Relaxed structures: Fm-3m NaBr(100) on I-42d MgSiAs2(001)

2 cells of NaBr(100) on 1 of MgSiAs2(001), with [010] along [100]; the film is strained by +0.2% and +0.2% in the plane and +0.2% along its normal. The learned potential PET-MAD placed the film on the substrate, for up to three pairs of terminations. DFT then relaxed up to 6 Å on each side of the interface, with the rest of the substrate held and the rest of the film rigid, and the same atoms of each slab alone.

The interface (18 As, 14 Br, 9 Mg, 14 Na and 9 Si atoms), relaxed in r2SCAN+rVV10:
64
Lattice="5.9008 0 0 0 5.9008 0 0 0 57.6" pbc="T T F"
As 1.147 3.676 6.741
Mg 0.344 5.646 8.161
Si 2.47 3.303 8.439
As 4.202 4.504 9.503
As 1.698 1.444 9.599
Mg 5.837 2.935 10.853
Si 2.97 0.004 10.97
As 1.448 4.613 12.227
As 4.425 1.275 12.285
Si 0 0 13.586
Mg 2.95 2.95 13.586
As 1.262 1.475 14.92
As 4.638 4.426 14.92
Mg 2.95 0 16.254
Si 0 2.95 16.254
As 4.426 1.688 17.588
As 1.475 4.213 17.588
Mg 0 0 18.921
Si 2.95 2.95 18.921
As 1.688 1.475 20.255
As 4.213 4.426 20.255
Si 2.95 0 21.589
Mg 0 2.95 21.589
As 4.426 1.262 22.922
As 1.475 4.638 22.922
Si 0 0 24.256
Mg 2.95 2.95 24.256
As 1.284 1.471 25.572
As 4.566 4.494 25.629
Si 0.034 3 26.843
Mg 2.9 0.08 27.123
As 1.58 4.057 28.241
As 4.728 1.611 28.377
Si 2.404 2.147 29.395
Mg 5.682 5.347 29.68
As 4.378 3.059 30.3
Br 5.728 5.808 32.421
Na 2.748 0.095 32.858
Na 5.604 2.846 32.978
Br 2.586 3.026 33.256
Br 2.697 0.035 35.941
Br 5.606 2.946 35.976
Na 5.651 5.892 35.996
Na 2.661 2.984 36.054
Na 2.679 0.017 38.941
Br 5.63 0.017 38.941
Br 2.679 2.968 38.941
Na 5.63 2.968 38.941
Br 2.679 0.017 41.891
Na 5.63 0.017 41.891
Na 2.679 2.968 41.891
Br 5.63 2.968 41.891
Na 2.679 0.017 44.841
Br 5.63 0.017 44.841
Br 2.679 2.968 44.841
Na 5.63 2.968 44.841
Br 2.682 0.016 47.774
Na 5.641 0.022 47.809
Na 2.691 2.973 47.809
Br 5.632 2.967 47.774
Na 2.684 0.017 50.671
Na 5.635 2.968 50.671
Br 5.634 0.015 50.8
Br 2.683 2.965 50.8

The strained slab of Fm-3m NaBr(100) alone (14 Br and 14 Na atoms), relaxed in r2SCAN+rVV10:
28
Lattice="5.9008 0 0 0 5.9008 0 0 0 32" pbc="T T F"
Br 5.645 0.042 7.093
Br 2.696 2.989 7.094
Na 2.699 0.044 7.218
Na 5.649 2.99 7.225
Br 2.688 0.035 10.114
Na 5.639 0.039 10.074
Na 2.689 2.983 10.074
Br 5.641 2.989 10.116
Na 2.684 0.037 13.048
Br 5.634 0.037 13.048
Br 2.684 2.987 13.048
Na 5.634 2.987 13.048
Br 2.684 0.037 15.998
Na 5.634 0.037 15.998
Na 2.684 2.987 15.998
Br 5.634 2.987 15.998
Na 2.684 0.037 18.948
Br 5.634 0.037 18.948
Br 2.684 2.987 18.948
Na 5.634 2.987 18.948
Br 2.686 0.036 21.881
Na 5.646 0.042 21.916
Na 2.695 2.993 21.916
Br 5.637 2.987 21.881
Na 2.689 0.037 24.778
Na 5.639 2.988 24.778
Br 5.638 0.035 24.907
Br 2.688 2.985 24.907
